Relaxed structures: amorphous SiO2/HfO2 with an oxide layer of 75% Tb and 25% Te

Each slab has the added oxide between SiO2 below and HfO2 above. Learned potentials melted, quenched and relaxed it. DFT then relaxed only its middle, for up to 12 steps.

A slab (Hf24O109Si24Tb6Te2), relaxed in r2SCAN:
165
Lattice="10.5 0 0 0 10.5 0 0 0 29" pbc="T T F"
O 1.002 2.716 5.13
O 2.104 0.169 5.192
O 9.487 4.816 5.247
O 2.278 7.878 5.152
O 1.642 5.239 5.258
O 3.65 2.209 5.395
O 10.461 9.365 5.454
Si 2.14 1.703 5.745
Si 0.465 4.179 5.672
Si 1.547 9.244 5.733
O 4.192 6.049 5.837
O 9.032 7.354 5.838
O 7.857 9.764 5.801
O 6.905 5.936 5.895
Si 2.596 6.413 5.856
O 5.622 3.816 5.994
Si 8.516 5.862 6.108
O 6.033 1.217 6.167
Si 4.952 2.414 6.343
Si 9.152 8.893 6.266
Si 5.515 5.344 6.51
Si 6.982 0.121 6.869
O 0.287 3.91 7.262
O 1.738 9.137 7.337
O 2.01 1.713 7.381
O 2.138 6.531 7.412
O 8.753 5.523 7.672
O 6.092 9.52 7.699
O 8.085 0.843 7.852
O 4.447 2.524 7.893
O 9.304 9.105 7.901
O 5.449 5.414 8.146
Si 2.284 7.912 8.234
O 3.814 0.083 8.261
Si 3.244 1.565 8.423
Si 9.769 4.477 8.362
O 3.886 8.082 8.482
Si 4.805 9.402 8.67
Si 8.835 10.318 8.915
O 8.896 3.405 9.256
O 0.223 5.294 9.371
O 1.525 7.862 9.638
Si 5.478 5.228 9.749
O 10.148 0.11 9.855
O 2.809 2.052 9.888
O 7.664 10.182 10.005
O 4.295 4.191 10.12
O 5.236 9.475 10.231
O 6.964 4.796 10.303
O 5.116 6.613 10.493
Si 8.226 3.826 10.707
Si 3.154 3.321 10.854
Si 0.445 5.023 10.934
Si 6.613 9.597 11.09
O 1.805 4.196 11.167
Si 1.542 7.662 11.226
O 7.35 8.139 11.417
O 9.579 4.372 11.5
Si 10.493 10.47 11.454
O 0.495 6.491 11.647
O 2.923 7.155 11.83
O 1 9.088 11.835
O 7.61 2.892 11.86
Si 4.521 6.806 12.002
O 0.909 1.093 12.073
O 3.75 2.776 12.231
O 9.163 10.236 12.365
O 6.426 10.439 12.445
O 4.909 5.415 12.78
Te 8.602 7.927 12.798
O 5.074 8.055 12.792
O 8.07 6.103 12.958
Tb 7.799 1.337 13.367
Tb 2.17 0.036 13.545
Hf 6.657 4.794 13.543
O 4.245 0.635 14.139
Hf 4.042 2.553 14.134
O 7.63 8.416 14.321
O 2.089 2.109 14.405
O 6.113 2.935 14.367
Tb 5.264 9.195 14.541
O 8.472 4.032 14.675
Te 9.949 5.164 14.713
O 9.371 1.242 15.035
O 2.98 8.857 14.993
O 6.412 5.595 15.254
O 1.166 10.443 15.63
O 0.44 3.988 15.719
Hf 0.708 2.011 15.836
O 6.81 10.388 15.863
O 3.949 3.555 15.972
O 9.498 6.418 16.133
Tb 7.421 7.416 16.337
Si 2.269 9.441 16.318
O 5.26 7.979 16.546
Hf 8.598 0.391 16.645
Tb 6.217 3.736 16.604
O 1.537 8.41 17.383
O 3.203 10.16 17.421
O 10.12 1.56 17.49
O 7.383 1.833 17.514
O 2.002 2.32 17.529
Si 3.475 3.044 17.484
O 9.245 9.091 17.465
Tb 5.416 0.034 17.828
O 4.779 2.151 17.818
O 6.756 5.653 17.822
O 0.846 5.514 17.958
Hf 10.493 7.228 17.951
O 6.887 8.741 18.207
O 3.552 4.34 18.431
Hf 5.244 7.357 18.498
O 3.389 6.936 19
Hf 0.492 1.844 19.242
O 8.94 7.105 19.237
O 9.037 3.585 19.312
Hf 2.544 8.932 19.313
O 4.504 9.102 19.286
Hf 2.151 5.344 19.391
Hf 7.699 2.081 19.508
Hf 7.833 5.312 19.525
Hf 8.23 9.203 19.533
O 9.197 0.553 19.582
O 1.4 0.138 19.824
O 1.097 7.373 19.839
O 6.668 0.217 19.854
O 6.53 3.707 19.923
O 1.212 3.587 19.983
O 6.44 6.911 20.044
O 2.487 1.914 21.591
O 7.734 1.91 21.579
O 2.49 5.412 21.597
O 7.737 5.417 21.581
O 2.487 8.907 21.59
O 7.736 8.909 21.585
O 5.208 1.903 21.779
O 10.463 1.913 21.78
O 5.213 5.406 21.788
O 10.464 5.409 21.785
O 5.211 8.903 21.785
O 10.462 8.911 21.779
Hf 1.079 0.16 22.07
Hf 6.325 0.155 22.068
Hf 1.081 3.661 22.079
Hf 6.324 3.655 22.063
Hf 1.082 7.16 22.076
Hf 6.33 7.156 22.073
Hf 3.743 1.902 23.176
Hf 8.99 1.91 23.164
Hf 3.746 5.403 23.181
Hf 8.991 5.409 23.168
Hf 3.743 8.901 23.176
Hf 8.994 8.91 23.167
O 2.452 0.159 23.542
O 7.699 0.166 23.537
O 7.699 3.662 23.53
O 7.701 7.161 23.547
O 4.894 0.152 23.601
O 10.14 0.16 23.593
O 4.895 3.649 23.598
O 2.451 3.655 23.554
O 10.139 3.658 23.6
O 2.451 7.162 23.553
O 4.895 7.151 23.603
O 10.14 7.162 23.594

A slab (Hf24O109Si24Tb6Te2), relaxed in r2SCAN:
165
Lattice="10.5 0 0 0 10.5 0 0 0 30" pbc="T T F"
O 3.56 4.599 5.47
O 1.228 3.155 5.673
O 6.222 5.467 5.724
O 5.62 2.829 5.796
O 1.014 5.761 5.822
O 0.452 0.403 6.067
Si 5.069 4.354 6.116
Si 2.032 4.522 6.121
O 8.871 6.285 6.137
O 6.392 0.08 6.181
O 6.923 8.059 6.245
O 0.21 8.219 6.327
Si 7.275 6.494 6.479
Si 0.953 1.858 6.633
Si 10.4 6.647 6.624
Si 6.131 1.59 6.748
Si 10.399 9.663 7
Si 7.186 9.444 7.06
O 2.431 1.623 7.243
O 8.786 9.761 7.17
O 7.603 1.926 7.307
O 10.278 2.245 7.688
O 4.848 4.446 7.723
O 2.263 4.556 7.733
O 5.017 1.381 7.901
O 8.531 4.134 8.063
O 7.056 6.276 8.07
Si 8.781 2.547 8.195
O 0.083 6.417 8.234
Si 3.51 1.493 8.435
O 0.661 9.747 8.445
O 6.623 9.384 8.595
Si 3.548 4.322 8.692
Si 7.683 5.137 9.001
O 3.064 0.186 9.244
O 3.448 2.837 9.339
O 2.54 8.105 9.4
O 9.031 8.226 9.533
Si 1.899 9.594 9.481
Si 9.895 6.842 9.648
O 8.89 2.11 9.698
O 3.285 5.563 9.745
Si 7.622 9.035 9.882
O 6.684 4.205 9.96
O 8.773 5.752 10.07
Si 2.426 6.805 10.387
O 8.079 10.386 10.633
O 0.71 6.781 10.665
O 6.726 8.182 10.905
O 1.259 9.809 10.969
Si 8.622 1.335 11.06
Si 6.396 3.438 11.441
O 4.967 2.604 11.462
O 2.155 1.688 11.654
O 7.553 2.297 11.795
O 10.02 1.194 11.888
O 2.902 7.119 11.887
Si 1.032 0.562 12.027
Si 3.418 2.685 12.126
O 3.12 4.24 12.214
Si 6.991 8.257 12.527
O 6.477 4.551 12.593
O 8.55 7.878 12.83
O 6.569 9.749 13.007
Tb 1.123 7.785 13.115
Tb 4.298 5.682 13.329
O 6.109 7.108 13.253
O 1.045 10.193 13.424
O 3.55 2.057 13.626
Tb 8.091 5.898 13.737
O 10.433 6.182 14.113
O 5.96 1.468 14.255
O 2.417 6.428 14.433
Si 6.109 10.304 14.458
Si 4.705 2.455 14.652
O 4.917 4.028 14.912
O 4.726 9.661 14.953
Si 1.138 5.633 15.116
O 1.244 4.038 15.234
Te 8.029 2.39 15.265
O 8.438 4.237 15.319
O 7.329 10.102 15.521
Te 10.452 10.372 15.465
O 0.983 8.735 15.687
O 7.548 6.539 15.752
O 1.445 0.843 16.01
O 4.254 1.806 16.08
O 9.601 1.921 16.201
Tb 3.464 10.251 16.569
O 6.842 2.888 16.7
O 0.951 6.187 16.655
Tb 1.06 2.857 16.942
Tb 7.317 8.376 16.973
Hf 7.338 4.985 17.051
O 9.819 9.834 17.456
Hf 0.678 7.893 17.588
Hf 4.525 2.914 17.711
O 3.012 4.297 17.75
O 6.149 6.587 17.801
O 5.473 9.689 17.763
O 9.241 7.287 17.876
O 2.88 1.603 18.037
O 2.198 9.322 18.243
O 8.863 4.656 18.308
O 5.869 4.265 18.593
O 9.667 1.89 18.875
O 5.597 1.65 19.063
O 2.083 6.944 19.051
Hf 9.534 0.03 19.396
O 1.151 3.314 19.492
Hf 2.439 4.984 19.495
O 7.268 8.313 19.494
Hf 5.768 10.1 19.595
Hf 5.799 6.781 19.712
Hf 9.498 3.64 19.849
Hf 9.129 7.008 19.82
O 0.028 8.514 19.78
Hf 2.382 1.702 19.923
O 4.491 8.353 19.973
Hf 2.492 8.658 20.042
O 3.74 3.203 20.075
O 7.685 0.212 20.31
Hf 5.899 3.196 20.298
O 0.171 5.529 20.328
O 3.813 0.206 20.416
O 0.812 0.39 20.401
O 4.164 5.673 20.417
O 7.512 5.852 20.451
O 7.764 3.184 20.613
O 2.311 1.776 22.039
O 5.814 1.78 22.036
O 9.305 1.783 22.04
O 2.327 7.026 22.032
O 5.82 7.029 22.032
O 9.313 7.03 22.038
O 2.319 4.498 22.232
O 5.819 4.501 22.234
O 9.319 4.504 22.242
O 2.316 9.75 22.228
O 5.82 9.754 22.227
O 9.318 9.753 22.23
Hf 0.567 0.366 22.521
Hf 4.067 0.367 22.517
Hf 7.567 0.372 22.519
Hf 0.572 5.614 22.521
Hf 4.071 5.617 22.518
Hf 7.568 5.62 22.524
Hf 2.317 3.03 23.624
Hf 5.816 3.03 23.624
Hf 9.315 3.031 23.628
Hf 2.321 8.278 23.617
Hf 5.82 8.282 23.616
Hf 9.319 8.283 23.622
O 0.561 1.734 23.994
O 4.066 1.736 23.991
O 7.56 1.738 23.997
O 4.065 4.18 24.05
O 0.576 6.985 23.988
O 4.075 6.987 23.99
O 7.565 6.989 23.996
O 0.569 9.425 24.047
O 4.069 9.429 24.042
O 7.571 9.432 24.044
O 0.571 4.176 24.054
O 7.566 4.181 24.054

A slab (Hf24O109Si24Tb6Te2), relaxed in r2SCAN:
165
Lattice="10.5 0 0 0 10.5 0 0 0 29" pbc="T T F"
O 8.038 7.598 5.048
O 1.297 8.131 5.133
O 9.515 9.741 5.07
O 1.598 0.231 5.297
O 1.614 5.299 5.25
O 8.597 4.931 5.433
O 2.584 2.646 5.547
O 6.602 9.758 5.527
Si 0.568 9.525 5.63
Si 8.099 9.102 5.677
O 4.185 0.449 6.008
O 0.085 3.268 6.045
Si 8.619 6.443 6.011
Si 1.216 6.733 5.974
Si 2.69 1.112 6.13
Si 1.607 3.85 6.055
O 10.165 6.702 6.413
Si 9.147 3.828 6.509
O 7.977 2.748 6.675
Si 5.559 10.349 6.666
O 2.138 6.81 7.309
O 8.351 9.051 7.289
O 0.426 9.484 7.257
O 6.371 1.012 7.413
O 7.773 6.522 7.384
O 2.039 4.202 7.573
O 2.243 1.185 7.699
O 9.152 0.88 7.875
Si 7.746 1.691 7.87
O 5.19 9.317 7.898
O 9.245 4.48 8.017
Si 9.56 9.828 8.045
Si 2.451 5.575 8.321
O 6.657 4.666 8.644
Si 8.066 5.465 8.565
O 4.051 5.562 8.567
Si 2.462 1.129 9.258
O 3.96 0.546 9.406
O 7.54 2.139 9.419
Si 5.304 5.05 9.481
O 9.78 9.184 9.53
Si 5.011 9.821 9.469
O 1.34 5.792 9.577
O 1.126 0.36 9.726
O 8.972 6.002 9.804
O 6.473 10.304 9.981
O 4.833 3.684 10.198
O 2.423 2.383 10.286
Si 10.459 5.789 10.496
Si 0.573 9.547 10.45
Si 7.119 1.139 10.628
O 5.76 6.127 10.601
O 1.876 8.619 10.652
O 4.409 8.909 10.692
O 0.046 4.405 11.403
O 8.402 0.774 11.519
O 6.06 1.826 11.62
O 10.318 6.98 11.631
Si 3.079 9.16 11.639
Si 5.191 3.173 11.688
Si 2.581 1.893 11.839
O 2.88 0.305 11.932
O 0.083 9.854 11.971
Si 6.261 5.923 12.173
O 8.283 8.721 12.192
O 7.873 6.098 12.26
O 3.806 2.774 12.44
O 5.958 4.334 12.479
Si 8.943 7.257 12.543
Si 9.03 10.149 12.47
O 1.22 2.286 12.667
Te 0.852 4.11 13.14
O 2.986 8.53 13.1
O 5.533 6.875 13.174
O 9.32 10.496 13.99
O 9.834 3.884 14.098
O 9.467 7.336 14.062
Tb 0.62 9.006 14.351
Tb 4.852 8.4 14.528
O 2.779 2.935 15.095
Te 4.436 3.805 15.344
O 7.634 2.446 15.759
O 7.245 9.03 15.759
O 1.992 9.643 15.785
O 4.875 10.167 15.801
O 7.61 5.543 15.874
Hf 8.835 3.887 15.995
Tb 8.598 0.476 16.131
Hf 8.5 7.36 16.064
Tb 3.159 0.907 16.227
O 9.918 8.96 16.172
O 10.224 2.154 16.411
O 5.067 7.554 16.405
O 4.91 2.399 16.528
O 10.107 6.197 16.627
O 4.062 4.952 16.708
Hf 5.765 9.213 17.386
Tb 0.87 9.246 17.82
Tb 5.703 5.989 17.915
O 7.421 7.566 17.901
O 7.088 0.505 17.979
O 1.863 0.913 18.04
O 9.385 4.007 17.963
O 1.977 7.265 18.088
O 6.681 3.906 18.238
O 4.485 0.289 18.317
Hf 5.791 2.109 18.338
Hf 0.251 2.336 18.319
O 1.489 4.06 18.27
O 9.758 0.315 18.372
Hf 0.387 5.913 18.418
O 10.042 7.868 18.946
O 4.844 8.121 18.911
O 4.153 5.585 19.449
O 4.194 2.536 19.491
Hf 8.289 0.583 19.705
Hf 3.03 0.716 19.686
Hf 2.88 4.1 19.73
Hf 8.178 4.061 19.661
Hf 3.167 7.409 19.663
Hf 8.301 7.42 19.744
O 9.416 2.36 19.868
O 9.46 5.637 19.855
O 2.179 9.345 20.004
O 6.919 2.134 20.142
O 6.979 5.815 20.143
O 1.724 2.256 20.213
O 1.727 5.805 20.246
O 7.446 9.281 20.194
O 2.979 0.529 21.836
O 8.229 0.529 21.84
O 2.976 4.029 21.838
O 8.229 4.029 21.842
O 2.979 7.529 21.835
O 8.23 7.528 21.84
O 0.45 0.529 22.029
O 5.701 0.529 22.033
O 0.449 4.03 22.033
O 5.699 4.027 22.032
O 0.45 7.529 22.032
O 5.703 7.528 22.032
Hf 1.565 2.28 22.319
Hf 6.816 2.279 22.325
Hf 1.564 5.78 22.319
Hf 6.815 5.777 22.323
Hf 1.566 9.279 22.317
Hf 6.817 9.278 22.322
Hf 4.229 0.527 23.422
Hf 9.482 0.527 23.423
Hf 4.228 4.026 23.423
Hf 9.479 4.028 23.426
Hf 4.229 7.527 23.419
Hf 9.48 7.529 23.425
O 0.127 2.277 23.846
O 2.933 2.28 23.794
O 5.376 2.278 23.849
O 8.185 2.281 23.8
O 0.126 5.779 23.847
O 2.933 5.783 23.793
O 5.374 5.777 23.845
O 8.183 5.78 23.799
O 0.127 9.279 23.845
O 2.934 9.282 23.792
O 5.376 9.277 23.845
O 8.185 9.281 23.797

A slab (Hf24O109Si24Tb6Te2), relaxed in r2SCAN:
165
Lattice="10.5 0 0 0 10.5 0 0 0 30" pbc="T T F"
O 3.55 8.438 5.498
O 6.117 7.909 5.56
O 8.722 7.001 5.731
O 0.806 8.001 5.692
O 2.307 5.9 5.939
Si 2.321 7.546 6.12
O 5.354 0.035 6.157
O 6.654 5.325 6.2
Si 4.986 8.916 6.185
Si 7.18 6.887 6.29
O 6.625 2.439 6.562
Si 10.06 7.42 6.596
O 7.717 10.283 7.026
Si 6.469 0.862 7.082
O 0.992 3.598 7.133
Si 6.401 3.985 7.143
Si 1.484 5.181 7.188
O 0.138 6.085 7.357
O 9.618 8.591 7.648
O 4.889 4.062 7.712
O 2.421 7.739 7.735
O 7.299 7.582 7.776
O 4.834 8.659 7.791
Si 8.091 9.01 8.013
O 7.447 4.266 8.342
O 2.571 5.163 8.414
Si 1.266 2.675 8.468
O 0.709 1.144 8.58
Si 3.432 8.661 8.585
O 2.777 10.134 8.578
O 6.251 1.048 8.707
O 2.889 2.609 8.659
Si 3.678 4.028 8.779
Si 1.512 0.061 9.51
O 8.031 9.67 9.482
Si 7.195 5.294 9.619
O 0.61 3.441 9.764
O 6.106 6.531 9.771
Si 6.736 0.059 9.96
O 8.65 5.898 9.999
O 3.753 7.867 9.972
O 0.661 9.26 9.963
O 4.197 4.253 10.273
O 5.738 9.349 10.349
Si 5.317 7.771 10.569
O 6.828 4.183 10.73
O 2.064 0.745 10.89
O 7.035 1.013 11.222
O 9.201 2.44 11.286
Si 0.013 3.368 11.259
Si 9.144 6.04 11.537
Si 0.355 8.755 11.498
O 9.866 7.462 11.627
Si 3.947 4.023 11.857
O 10.231 4.854 11.86
O 3.687 2.437 12.136
O 5.167 7.43 12.102
Si 2.284 1.622 12.21
Si 7.995 1.867 12.216
O 10.089 10.013 12.171
O 1.082 2.725 12.318
Si 6.798 4.488 12.311
O 2.675 4.862 12.333
O 1.702 8.505 12.293
O 7.854 5.731 12.53
O 5.226 4.616 12.701
Tb 3.122 6.99 12.659
O 7.295 3.112 12.992
O 8.46 0.966 13.453
Si 9.387 10.147 13.61
O 2.264 0.921 13.667
O 8.637 8.944 14.277
Tb 1.55 4.273 14.431
O 2.317 6.387 14.531
O 10.459 0.066 14.85
O 10.268 3.11 15.068
Te 1.881 10.231 15.119
O 4.05 0.16 15.428
O 3.378 3.943 15.572
O 6.406 9.27 16.142
Tb 8.565 9.784 16.335
Te 9.908 6.414 16.427
Si 4.876 9.659 16.419
O 1.768 1.009 16.516
Tb 3.123 6.254 16.497
Tb 3.784 2.192 16.62
Hf 9.133 2.973 16.57
O 7.816 1.388 16.738
O 1.154 4.941 16.716
O 8.63 4.855 16.697
O 4.183 8.23 16.716
O 1.04 7.78 16.767
O 8.613 7.702 17.013
O 4.941 0.058 17.837
Tb 6.404 7.859 18.058
O 10.394 2.751 18.228
O 4.963 5.91 18.194
O 5.2 2.857 18.273
O 10.321 9.924 18.298
O 10.28 6.228 18.384
O 2.498 2.758 18.453
Hf 6.627 1.171 18.63
O 7.742 2.979 18.626
O 2.388 9.825 18.634
O 7.567 9.85 18.55
Hf 1.172 4.541 18.738
O 7.518 6.149 18.74
O 2.358 6.342 18.658
Hf 1.162 8.163 18.738
Hf 1.158 1.007 18.764
Hf 6.388 4.541 18.95
O 4.947 8.15 19.771
Hf 3.87 6.359 20.007
Hf 3.875 9.842 20.016
Hf 9 9.769 20.01
O 5.049 1.056 20.148
Hf 3.863 2.788 20.054
Hf 9.133 2.83 20.098
Hf 8.972 6.363 20.064
O 10.238 8.079 20.149
O 10.267 1.085 20.227
O 10.252 4.537 20.188
O 7.736 1.104 20.426
O 2.488 4.501 20.413
O 5.01 4.535 20.385
O 2.471 1.12 20.454
O 2.519 8.068 20.502
O 7.779 8.077 20.514
O 7.731 4.526 20.581
O 3.641 9.812 22.147
O 3.637 2.822 22.153
O 8.886 2.819 22.151
O 3.638 6.311 22.152
O 8.887 6.316 22.151
O 8.893 9.814 22.151
O 1.107 2.815 22.342
O 6.358 2.816 22.346
O 1.109 6.314 22.343
O 6.359 6.314 22.348
O 1.113 9.815 22.35
O 6.364 9.813 22.34
Hf 2.224 1.066 22.632
Hf 7.476 1.066 22.628
Hf 2.228 4.566 22.634
Hf 7.477 4.565 22.634
Hf 2.228 8.063 22.63
Hf 7.479 8.064 22.633
Hf 4.89 2.815 23.738
Hf 10.139 2.815 23.736
Hf 4.89 6.313 23.739
Hf 10.141 6.314 23.737
Hf 4.893 9.812 23.731
Hf 10.14 9.814 23.739
O 3.593 1.067 24.103
O 8.841 1.068 24.104
O 3.594 4.572 24.112
O 8.845 4.572 24.109
O 3.597 8.065 24.102
O 8.847 8.067 24.109
O 0.784 1.066 24.161
O 6.034 1.062 24.153
O 0.788 4.562 24.16
O 6.038 4.561 24.163
O 0.789 8.062 24.159
O 6.039 8.066 24.16

A slab (Hf24O109Si24Tb6Te2), relaxed in r2SCAN:
165
Lattice="10.5 0 0 0 10.5 0 0 0 30" pbc="T T F"
O 10.174 3.996 5.473
O 0.719 6.55 5.541
O 10.313 9.225 5.634
O 7.575 3.194 5.775
O 9.475 1.37 5.864
O 2.319 4.42 5.852
O 6.128 1.006 5.951
O 4.923 3.544 6.126
Si 0.816 5 6.105
Si 9.132 2.937 6.182
Si 0.765 8.012 6.245
O 2.261 8.677 6.305
O 4.152 6.164 6.394
Si 10.264 0.127 6.518
Si 6.217 2.586 6.452
O 5.412 8.695 6.528
Si 3.755 4.588 6.624
O 3.888 0.28 6.704
O 1.303 0.606 6.734
Si 5.433 10.312 6.845
Si 2.505 10.096 7.107
Si 4.936 7.294 7.27
O 0.504 5.069 7.703
O 6.242 6.45 7.717
O 9.269 3.171 7.786
O 0.287 7.834 7.789
O 9.679 10.195 7.981
O 6.409 2.52 8.077
O 8.171 8.088 8.139
O 3.454 4.271 8.188
O 6.099 10.469 8.328
Si 9.619 8.668 8.539
Si 9.75 4.507 8.571
O 4.032 7.667 8.574
O 8.523 5.543 8.697
Si 7.463 6.754 8.71
O 2.544 9.824 8.699
Si 6.594 1.3 9.139
Si 3.205 8.645 9.564
Si 4.042 4.345 9.809
O 5.613 4.615 9.941
O 5.336 1.197 10.117
O 7.901 1.479 10.072
O 9.723 4.094 10.118
O 1.923 7.89 10.141
O 9.796 8.416 10.143
O 7.168 6.918 10.289
O 3.018 5.392 10.581
O 4.044 9.228 10.798
O 3.828 3.055 10.884
Tb 7.668 4.646 10.852
Si 0.558 7.776 10.945
O 0.523 6.191 11.3
Si 4.896 1.979 11.423
Si 7.716 1.395 11.72
Si 1.995 5.627 11.803
O 6.419 2.462 11.996
Tb 7.332 8.253 12.094
O 7.663 10.393 12.191
O 0.603 8.58 12.341
O 4.347 0.843 12.435
Si 4.247 9.704 12.351
O 8.937 2.187 12.452
O 1.791 4.312 12.715
O 7.787 5.794 12.724
O 2.502 6.824 12.834
O 5.459 8.837 12.91
Si 1.844 8.235 13.342
O 2.909 9.431 13.254
Si 9.592 1.798 13.89
O 8.561 7.867 14.016
O 10.385 0.412 14.081
Si 1.586 3.788 14.222
Si 8.063 6.296 14.22
O 0.097 3.038 14.306
O 2.651 2.75 14.787
O 1.268 8.15 14.851
O 8.515 1.811 15.125
O 9.188 5.468 15.156
O 6.767 6.266 15.169
O 1.435 5.021 15.29
Tb 8.793 9.74 15.482
Tb 1.683 0.903 15.596
Hf 0.272 6.68 15.736
O 6.586 9.953 15.749
O 3.651 0.047 15.911
Te 5.771 3.179 15.966
Te 4.934 9.158 16.12
Tb 9.398 3.288 16.514
O 9.239 7.704 16.714
O 10.421 0.088 16.834
O 7.268 4.08 16.828
O 5.627 1.667 16.992
O 4.637 4.297 16.955
O 0.931 2.592 17.075
Hf 7.452 6.308 17.073
O 6.324 7.849 17.388
Tb 2.341 4.288 17.453
O 0.934 6.315 17.503
O 4.502 9.393 18.098
O 8.979 2.362 18.534
O 8.874 5.948 18.619
Hf 10.214 0.802 18.705
O 3.68 2.682 18.701
O 6.336 5.811 18.787
O 3.794 5.96 18.754
Hf 5.012 0.873 18.913
Hf 10.21 7.47 18.85
O 9.45 9.382 18.962
Hf 5.129 7.601 19.132
Hf 5.191 4.159 19.272
O 6.262 2.415 19.352
O 6.542 10.32 19.588
O 1.288 1.167 19.733
O 1.709 4.288 19.66
O 1.291 7.386 19.94
Hf 2.556 2.5 20.383
Hf 8.012 2.672 20.37
Hf 7.824 5.901 20.412
Hf 2.587 6.034 20.404
O 6.739 7.734 20.35
Hf 8.007 9.386 20.418
O 9.007 0.801 20.725
O 4.045 1.012 20.675
O 6.654 4.303 20.729
O 9.171 4.253 20.828
O 4.039 7.524 20.808
O 9.217 7.56 20.759
O 3.973 4.237 20.869
O 2.785 2.486 22.479
O 8.036 2.488 22.484
O 2.776 5.972 22.482
O 8.026 5.972 22.484
O 2.783 9.476 22.481
O 8.035 9.476 22.482
O 0.059 2.478 22.674
O 5.31 2.481 22.677
O 0.053 5.975 22.678
O 5.302 5.98 22.683
O 0.059 9.473 22.67
O 5.305 9.477 22.677
Hf 4.195 0.731 22.965
Hf 9.446 0.725 22.964
Hf 4.189 4.229 22.969
Hf 9.436 4.225 22.97
Hf 4.189 7.728 22.969
Hf 9.441 7.724 22.966
Hf 1.527 2.477 24.062
Hf 6.778 2.481 24.066
Hf 1.522 5.973 24.066
Hf 6.773 5.978 24.07
Hf 1.526 9.473 24.062
Hf 6.776 9.478 24.064
O 2.817 0.729 24.43
O 8.069 0.73 24.431
O 2.813 4.227 24.44
O 8.063 4.229 24.445
O 2.814 7.726 24.437
O 8.066 7.726 24.435
O 0.378 0.723 24.489
O 5.629 0.729 24.492
O 0.371 4.224 24.496
O 5.622 4.229 24.498
O 0.374 7.726 24.494
O 5.624 7.732 24.499
